Relaxed point defects in Sr3SiO (Pnma)

Each is one defect in a periodic cell, named by the atoms that it adds and removes. Nearby atoms may have rearranged, and its site needn't be the most stable one. Unless it was free, the lattice is the bulk crystal's, which may come from another functional.

Sr in place of one O atom (O11Si12Sr37, charge -1, atomic moments summing to 0.5 μB), relaxed in r2SCAN+rVV10:
60
Lattice="7.1001 0 -7.1002 0 -10.047 0 -14.2002 0 -7.1002" pbc="T T T"
O -7.099 -5.033 -14.195
Sr -7.101 -0.011 -14.188
Sr -7.148 -7.278 -13.262
Sr -5.069 -4.639 -12.618
Sr -4.791 -0.685 -12.583
Sr -8.642 -4.382 -12.214
Sr -8.55 -0.563 -11.704
Sr -3.621 -7.608 -11.045
Si -0.193 -7.54 -10.65
O -3.523 -5.096 -10.632
O -10.65 -5.033 -10.646
O -3.474 -0.089 -10.589
O -10.65 -0.01 -10.644
Si -6.692 -2.66 -10.469
Si -7.367 -7.578 -10.237
Sr -3.458 -2.598 -10.111
Sr -10.939 -2.547 -10.067
Sr 1.451 -9.796 -9.188
Sr -5.582 -9.883 -9.096
Sr -5.545 -5.327 -9.063
Sr 1.52 -5.247 -9.128
Sr -1.992 -5.425 -8.661
Sr -2.016 -9.733 -8.607
Sr -9.125 -5.347 -8.624
Sr -9.275 -9.754 -8.46
Sr -7.19 -2.55 -7.419
Sr -0.123 -2.508 -7.421
Si -3.743 -7.564 -7.187
Si 3.194 -7.317 -7.182
O 0.028 -10.033 -7.136
Si -11.151 -7.717 -7.078
O -0.024 -5.005 -7.149
Si 4.055 -2.349 -7.104
O -7.126 -0.032 -7.054
O -7.074 -5.063 -7.042
Si -10.289 -2.75 -7.002
Si -3.353 -2.503 -6.999
Sr -6.969 -7.558 -6.76
Sr 0.094 -7.517 -6.77
Sr 2.173 -0.315 -5.727
Sr 2.025 -4.717 -5.567
Sr -5.083 -0.334 -5.581
Sr -5.106 -4.647 -5.529
Sr -8.615 -4.823 -5.06
Sr -1.549 -4.741 -5.125
Sr -1.512 -0.186 -5.092
Sr -8.546 -0.27 -5.001
Sr -3.64 -7.47 -4.075
Sr 3.843 -7.521 -4.115
Si 0.271 -2.491 -3.947
Si -0.403 -7.408 -3.718
O -3.621 -9.979 -3.601
O -3.574 -4.971 -3.558
Si -6.903 -2.529 -3.534
Sr -3.473 -2.46 -3.14
Sr 1.452 -9.506 -2.477
Sr 1.548 -5.685 -1.972
Sr -2.307 -9.385 -1.603
Sr -2.029 -5.429 -1.571
Sr 0.05 -2.787 -0.927

Sr in place of one Si atom (O12Si11Sr37, charge +2, atomic moments summing to 0.5 μB), relaxed in r2SCAN+rVV10:
60
Lattice="7.1001 0 -7.1002 0 -10.047 0 -14.2002 0 -7.1002" pbc="T T T"
Sr -7.187 -7.53 -13.832
Sr -5.171 -4.865 -12.673
Sr -5.18 -0.153 -12.658
Sr -8.7 -4.676 -12.263
Sr -8.707 -0.336 -12.274
Sr -3.469 -7.528 -11.061
Si -7.224 -7.537 -10.671
O -3.582 -4.979 -10.715
Si -7.034 -2.504 -10.691
O -3.579 -0.022 -10.697
Si 0.046 -2.509 -10.597
Si -0.218 -7.546 -10.461
Sr -3.837 -2.505 -10.435
Sr -10.726 -2.509 -10.244
Sr -5.559 -9.824 -9.117
Sr -5.58 -5.215 -9.132
Sr 1.632 -9.885 -9.01
Sr 1.608 -5.209 -9.032
Sr -1.794 -4.874 -8.931
Sr -1.769 -0.175 -8.925
Sr -9.057 -9.736 -8.744
Sr -9.075 -5.314 -8.735
Sr -7.189 -2.504 -7.55
Sr 0.118 -2.523 -7.282
Si -10.788 -7.532 -7.157
Si 3.486 -7.541 -7.178
O -7.113 -10.036 -7.102
Sr -3.175 -7.525 -7.12
O -7.136 -5.009 -7.101
O 0.011 -5.022 -7.095
Si -10.581 -2.504 -7.077
Si -3.468 -2.55 -7.115
Si 3.639 -2.513 -7.076
O 0.019 -0.021 -7.088
Sr 0.337 -7.545 -6.836
Sr -7.205 -7.524 -6.641
Sr 1.975 -4.779 -5.472
Sr 1.964 -0.259 -5.454
Sr -5.281 -4.626 -5.398
Sr -5.244 -0.39 -5.413
Sr -8.805 -4.659 -5.258
Sr -8.797 -0.334 -5.254
Sr -1.57 -4.733 -5.111
Sr -1.584 -0.305 -5.127
Sr 3.684 -7.535 -3.981
Si -0.22 -7.545 -3.658
O 3.549 -10.032 -3.56
Sr -3.585 -7.547 -3.556
O 3.545 -5.035 -3.565
Si 0.115 -2.52 -3.569
O -3.574 -5.009 -3.539
O -3.569 -0.041 -3.521
Sr -3.537 -2.522 -3.155
Sr 1.595 -9.687 -1.975
Sr 1.576 -5.38 -1.997
Sr -1.923 -9.863 -1.594
Sr -1.94 -5.211 -1.582
Sr 0.085 -2.512 -0.374
O -0.007 -10.039 -0.029
O -0.012 -5.028 -0.033

Sr in place of one Si atom (O12Si11Sr37, charge +4), relaxed in r2SCAN+rVV10:
60
Lattice="7.1001 0 -7.1002 0 -10.047 0 -14.2002 0 -7.1002" pbc="T T T"
Sr -7.201 -7.535 -13.792
Sr -5.172 -4.881 -12.662
Sr -5.166 -0.15 -12.672
Sr -8.722 -4.63 -12.289
Sr -8.717 -0.394 -12.288
Sr -3.467 -7.537 -11.067
O -3.558 -5.014 -10.67
Si -7.012 -2.514 -10.678
O -3.567 -0.005 -10.668
Si -7.104 -7.529 -10.564
Si -0.095 -7.523 -10.607
Si 0.031 -2.499 -10.587
Sr -3.782 -2.509 -10.465
Sr -10.803 -2.511 -10.266
Sr -5.613 -9.962 -9.158
Sr -5.599 -5.096 -9.148
Sr 1.651 -9.882 -9.007
Sr 1.683 -5.187 -8.978
Sr -1.707 -4.853 -8.962
Sr -1.742 -0.173 -8.928
Sr -9.091 -5.236 -8.758
Sr -9.103 -9.83 -8.743
Sr -7.209 -2.515 -7.515
Si -10.771 -7.528 -7.161
Si 3.514 -7.532 -7.163
Sr 0.162 -2.512 -7.243
Sr -3.418 -7.513 -7.086
O -7.12 -5.021 -7.107
O 0.009 -5.019 -7.107
Si -10.573 -2.509 -7.072
Si -3.486 -2.532 -7.1
Si 3.626 -2.516 -7.08
O -7.119 -0.012 -7.108
O 0.007 -0.004 -7.102
Sr 0.286 -7.536 -6.857
Sr -7.375 -7.538 -6.791
Sr 1.965 -4.827 -5.456
Sr 1.976 -0.206 -5.469
Sr -5.32 -0.428 -5.358
Sr -8.822 -4.689 -5.281
Sr -5.346 -4.629 -5.331
Sr -8.805 -0.329 -5.258
Sr -1.572 -4.719 -5.118
Sr -1.569 -0.296 -5.119
Sr 3.759 -7.539 -3.96
Si -0.245 -7.526 -3.697
O 3.545 -10.031 -3.567
O -3.564 -5.011 -3.557
O 3.546 -5.043 -3.567
Si 0.104 -2.507 -3.566
O -3.568 -0.022 -3.556
Sr -3.509 -7.537 -3.442
Sr -3.508 -2.515 -3.176
Sr 1.566 -9.655 -2
Sr 1.582 -5.417 -1.99
Sr -1.916 -9.914 -1.573
Sr -1.897 -5.159 -1.582
Sr 0.151 -2.513 -0.378
O 0.002 -10.035 -0.021
O 0.004 -5.036 -0.019

Sr in place of one Si atom (O12Si11Sr37, charge -2, atomic moments summing to 1.2 μB), relaxed in r2SCAN+rVV10:
60
Lattice="7.1001 0 -7.1002 0 -10.047 0 -14.2002 0 -7.1002" pbc="T T T"
Sr -7.112 -7.532 -13.858
Sr -5.131 -4.787 -12.661
Sr -5.173 -0.243 -12.616
Sr -8.703 -0.273 -12.263
Sr -8.671 -4.754 -12.228
Sr -3.493 -7.535 -11.069
Si -7.274 -7.541 -10.683
O -3.578 -4.965 -10.739
Si -7.013 -2.514 -10.7
O -10.642 -0.001 -10.656
O -3.577 -0.049 -10.726
Si -0.166 -7.535 -10.534
Sr -10.689 -2.514 -10.27
Sr -3.716 -2.514 -10.285
Sr -5.546 -9.81 -9.078
Sr 1.589 -5.323 -9.051
Sr -5.597 -5.248 -9.132
Sr 1.643 -9.734 -9.016
Sr -1.791 -9.998 -8.864
Sr -1.873 -5.116 -8.793
Sr -9.051 -9.745 -8.73
Sr -9.096 -5.317 -8.687
Sr -7.176 -2.517 -7.535
Sr 0.053 -2.515 -7.436
Si -10.796 -7.55 -7.162
Sr -3.524 -7.49 -7.158
Si 3.485 -7.532 -7.169
O -7.165 -5.003 -7.101
O 0.088 -4.976 -7.083
Si -10.567 -2.517 -7.097
Si -3.446 -2.499 -7.098
O -7.202 -0.059 -7.102
O 0.088 -0.043 -7.084
Si 3.709 -2.505 -7.032
Sr 0.156 -7.536 -6.671
Sr -7.239 -7.539 -6.642
Sr 1.99 -4.739 -5.506
Sr -5.216 -0.291 -5.452
Sr 1.954 -0.303 -5.47
Sr -5.223 -4.635 -5.421
Sr -8.729 -4.672 -5.157
Sr -8.776 -0.36 -5.212
Sr -1.62 -0.318 -5.173
Sr -1.586 -4.697 -5.133
Sr 3.598 -7.536 -3.957
Sr -3.456 -7.526 -3.756
O 3.554 -5.026 -3.554
Si 0.154 -2.498 -3.556
Si -0.086 -7.539 -3.473
O -3.552 -4.966 -3.48
Si -7.034 -2.495 -3.518
O -3.541 -0.042 -3.48
Sr -3.609 -2.501 -3.108
Sr 1.583 -5.318 -1.977
Sr 1.625 -9.74 -1.941
Sr -1.906 -9.804 -1.613
Sr -1.957 -5.242 -1.574
Sr 0 -2.514 -0.375
O 0.002 -5.017 -0.008
O 0.004 -0.007 -0.007

Sr in place of one Si atom (O12Si11Sr37, charge +3, atomic moments summing to 0.2 μB), relaxed in r2SCAN+rVV10:
60
Lattice="7.1001 0 -7.1002 0 -10.047 0 -14.2002 0 -7.1002" pbc="T T T"
Sr -7.204 -7.534 -13.805
Sr -5.174 -4.881 -12.656
Sr -5.157 -0.154 -12.681
Sr -8.717 -4.645 -12.28
Sr -8.706 -0.376 -12.281
Sr -3.467 -7.544 -11.056
O -3.569 -5.017 -10.673
Si -7.017 -2.516 -10.677
O -3.569 -0.021 -10.694
Si -7.143 -7.53 -10.6
Si 0.047 -2.504 -10.598
Si -0.134 -7.536 -10.549
Sr -3.785 -2.514 -10.449
Sr -10.787 -2.508 -10.259
Sr -5.598 -9.929 -9.16
Sr -5.596 -5.125 -9.131
Sr 1.634 -9.884 -9.026
Sr 1.657 -5.191 -8.993
Sr -1.745 -4.88 -8.932
Sr -1.765 -0.16 -8.914
Sr -9.09 -9.802 -8.737
Sr -9.091 -5.253 -8.744
Sr -7.198 -2.51 -7.512
Sr 0.137 -2.516 -7.266
Si -10.78 -7.53 -7.159
Si 3.503 -7.534 -7.168
Sr -3.342 -7.502 -7.09
O -7.143 -5.007 -7.107
O 0.009 -5.022 -7.099
Si -3.482 -2.557 -7.111
Si -10.573 -2.515 -7.072
Si 3.639 -2.518 -7.081
O -7.115 0 -7.112
O 0.025 -0.016 -7.1
Sr 0.294 -7.544 -6.857
Sr -7.325 -7.526 -6.746
Sr 1.962 -4.812 -5.459
Sr 1.984 -0.226 -5.48
Sr -5.326 -4.646 -5.351
Sr -5.273 -0.383 -5.408
Sr -8.813 -4.677 -5.262
Sr -8.784 -0.337 -5.245
Sr -1.578 -4.721 -5.115
Sr -1.563 -0.294 -5.125
Sr 3.738 -7.536 -3.963
Si -0.233 -7.529 -3.68
O 3.55 -10.031 -3.566
O 3.544 -5.038 -3.566
Si 0.109 -2.509 -3.567
O -3.565 -0.017 -3.559
Sr -3.544 -7.531 -3.477
O -3.564 -5.003 -3.536
Sr -3.533 -2.513 -3.18
Sr 1.571 -9.669 -2.001
Sr 1.581 -5.401 -1.987
Sr -1.924 -9.897 -1.584
Sr -1.914 -5.17 -1.581
Sr 0.131 -2.513 -0.378
O -0.002 -10.038 -0.027
O 0 -5.033 -0.019

Sr in place of one Si atom (O12Si11Sr37, charge +1, atomic moments summing to 0.8 μB), loosely relaxed in r2SCAN+rVV10:
60
Lattice="7.1001 0 -7.1002 0 -10.047 0 -14.2002 0 -7.1002" pbc="T T T"
Sr -7.162 -7.524 -13.849
Sr -5.137 -4.839 -12.706
Sr -5.2 -0.177 -12.639
Sr -8.749 -0.304 -12.298
Sr -8.695 -4.705 -12.249
Sr -3.507 -7.52 -11.062
Si -7.22 -7.544 -10.668
O -3.593 -4.97 -10.723
Si -7.048 -2.492 -10.678
O -3.591 -0.018 -10.68
Si 0.064 -2.514 -10.604
Si -0.299 -7.562 -10.452
Sr -3.816 -2.512 -10.43
Sr -10.719 -2.506 -10.255
Sr -5.62 -5.221 -9.167
Sr -5.595 -9.876 -9.122
Sr 1.588 -5.327 -9.076
Sr 1.687 -9.726 -8.976
Sr -1.701 -0.23 -8.969
Sr -9.058 -9.739 -8.751
Sr -1.859 -4.874 -8.814
Sr -9.112 -5.298 -8.686
Sr -7.193 -2.514 -7.505
Sr -3.295 -7.684 -7.324
Sr 0.226 -2.52 -7.348
Si -10.779 -7.546 -7.131
Si 3.489 -7.537 -7.141
O -7.145 -5.01 -7.098
O 0.07 -4.98 -7.101
Si -10.578 -2.5 -7.067
Si -3.462 -2.46 -7.148
O -7.141 -0.001 -7.104
O 0.031 -0.019 -7.095
Si 3.66 -2.489 -7.049
Sr 0.213 -7.519 -6.743
Sr -7.18 -7.525 -6.649
Sr 2.013 -4.773 -5.502
Sr -5.17 -4.672 -5.488
Sr -5.265 -0.378 -5.387
Sr 1.934 -0.237 -5.425
Sr -8.821 -0.319 -5.266
Sr -8.743 -4.673 -5.177
Sr -1.6 -0.36 -5.156
Sr -1.568 -4.722 -5.132
Sr 3.645 -7.528 -3.944
Sr -3.457 -7.528 -3.754
Si -0.126 -7.559 -3.555
O 3.551 -5.025 -3.552
Si 0.132 -2.505 -3.562
O 3.545 -10.033 -3.55
O -3.566 -4.984 -3.515
O -3.561 -0.037 -3.508
Sr -3.595 -2.514 -3.105
Sr 1.557 -5.335 -2.003
Sr 1.616 -9.727 -1.936
Sr -1.903 -9.818 -1.626
Sr -1.967 -5.241 -1.575
Sr 0.031 -2.51 -0.379
O -0.011 -10.04 -0.015
O -0.013 -5.02 -0.02

Sr in place of one Si atom (O12Si11Sr37, charge -1, atomic moments summing to 0.9 μB), relaxed in r2SCAN+rVV10:
60
Lattice="7.1001 0 -7.1002 0 -10.047 0 -14.2002 0 -7.1002" pbc="T T T"
Sr -7.122 -7.526 -13.846
Sr -5.124 -4.803 -12.671
Sr -5.218 -0.225 -12.58
Sr -8.751 -0.274 -12.303
Sr -8.679 -4.738 -12.227
Sr -3.449 -7.541 -11.083
Si -7.275 -7.551 -10.682
O -3.581 -4.976 -10.719
Si -7.028 -2.486 -10.703
O -3.572 -0.04 -10.711
O -10.646 -10.046 -10.647
O -10.649 -5.024 -10.649
Si 0.051 -2.496 -10.615
Si -0.145 -7.544 -10.538
Sr -10.701 -2.513 -10.262
Sr -3.758 -2.514 -10.308
Sr -5.629 -5.27 -9.159
Sr 1.595 -5.333 -9.057
Sr -5.5 -9.774 -9.041
Sr 1.707 -9.727 -8.954
Sr -1.718 -0.017 -8.934
Sr -9.01 -9.739 -8.766
Sr -1.864 -5.047 -8.798
Sr -9.116 -5.308 -8.673
Sr -7.147 -2.513 -7.543
Sr 0.104 -2.52 -7.411
Si -10.791 -7.549 -7.163
Sr -3.502 -7.539 -7.17
Si 3.484 -7.535 -7.155
O -7.165 -4.998 -7.102
O 0.086 -4.98 -7.086
Si -10.58 -2.509 -7.09
Si -3.454 -2.467 -7.114
O -7.177 -0.043 -7.097
O 0.074 -0.037 -7.082
Si 3.679 -2.496 -7.036
Sr 0.15 -7.534 -6.701
Sr -7.256 -7.529 -6.634
Sr 1.997 -4.752 -5.503
Sr -5.2 -4.648 -5.442
Sr -5.269 -0.325 -5.372
Sr 1.916 -0.291 -5.418
Sr -8.824 -0.369 -5.271
Sr -8.732 -4.657 -5.162
Sr -1.632 -0.345 -5.185
Sr -1.575 -4.706 -5.121
Sr 3.604 -7.533 -3.946
Sr -3.475 -7.531 -3.782
Si 0.137 -2.501 -3.551
Si -0.091 -7.553 -3.501
O -3.549 -4.969 -3.481
O -3.543 -0.046 -3.481
Sr -3.596 -2.509 -3.097
Sr 1.567 -5.321 -1.988
Sr 1.656 -9.733 -1.901
Sr -1.868 -9.786 -1.65
Sr -1.965 -5.248 -1.564
Sr 0.002 -2.512 -0.373
O -0.002 -5.016 -0.005
O 0 -0.001 -0.006

Sr in place of one Si atom (O12Si11Sr37, charge -3, atomic moments summing to 0.3 μB), relaxed in r2SCAN+rVV10:
60
Lattice="7.1001 0 -7.1002 0 -10.047 0 -14.2002 0 -7.1002" pbc="T T T"
Sr -7.103 -7.528 -13.855
Sr -5.124 -4.807 -12.671
Sr -5.213 -0.253 -12.607
Sr -8.731 -0.259 -12.296
Sr -8.664 -4.754 -12.213
Sr -3.559 -7.555 -11.07
Si -7.274 -7.537 -10.676
O -3.606 -4.98 -10.701
Si -7.039 -2.486 -10.689
O -3.593 -0.084 -10.75
O -10.636 -10.038 -10.648
O -10.644 -5.018 -10.647
Si -0.293 -7.534 -10.445
Sr -10.677 -2.506 -10.276
Sr -3.771 -2.521 -10.34
Sr 1.577 -5.325 -9.085
Sr -5.642 -5.242 -9.147
Sr -5.509 -9.824 -9.042
Sr 1.693 -9.677 -8.986
Sr -1.748 -0.039 -8.916
Sr -9.008 -9.74 -8.762
Sr -1.91 -5.008 -8.74
Sr -9.124 -5.305 -8.649
Sr -7.191 -2.517 -7.495
Sr 0.163 -2.499 -7.425
Sr -3.442 -7.651 -7.278
Si -10.787 -7.557 -7.153
Si 3.474 -7.536 -7.13
O -7.176 -5.003 -7.083
O 0.098 -4.958 -7.097
Si -10.569 -2.529 -7.084
Si -3.461 -2.397 -7.119
O -7.175 -0.028 -7.084
O 0.115 -0.038 -7.091
Si 3.694 -2.502 -7.042
Sr 0.13 -7.528 -6.706
Sr -7.25 -7.532 -6.611
Sr 2.012 -4.76 -5.517
Sr -5.15 -4.692 -5.488
Sr 1.949 -0.264 -5.443
Sr -8.827 -0.362 -5.253
Sr -5.288 -0.345 -5.347
Sr -1.601 -0.33 -5.191
Sr -8.703 -4.699 -5.1
Sr -1.558 -4.709 -5.134
Sr -3.405 -7.504 -3.862
Sr 3.606 -7.524 -3.922
Si 0.15 -2.494 -3.559
Si -0.064 -7.533 -3.47
O -3.543 -4.96 -3.483
Si -7.03 -2.51 -3.529
O -3.534 -0.021 -3.502
Sr -3.589 -2.497 -3.11
Sr 1.564 -5.299 -1.988
Sr 1.646 -9.741 -1.921
Sr -1.885 -9.776 -1.644
Sr -1.98 -5.262 -1.552
Sr -0.01 -2.514 -0.363
O -0.003 -5.017 -0.002
O -0.004 -0.002 -0.016
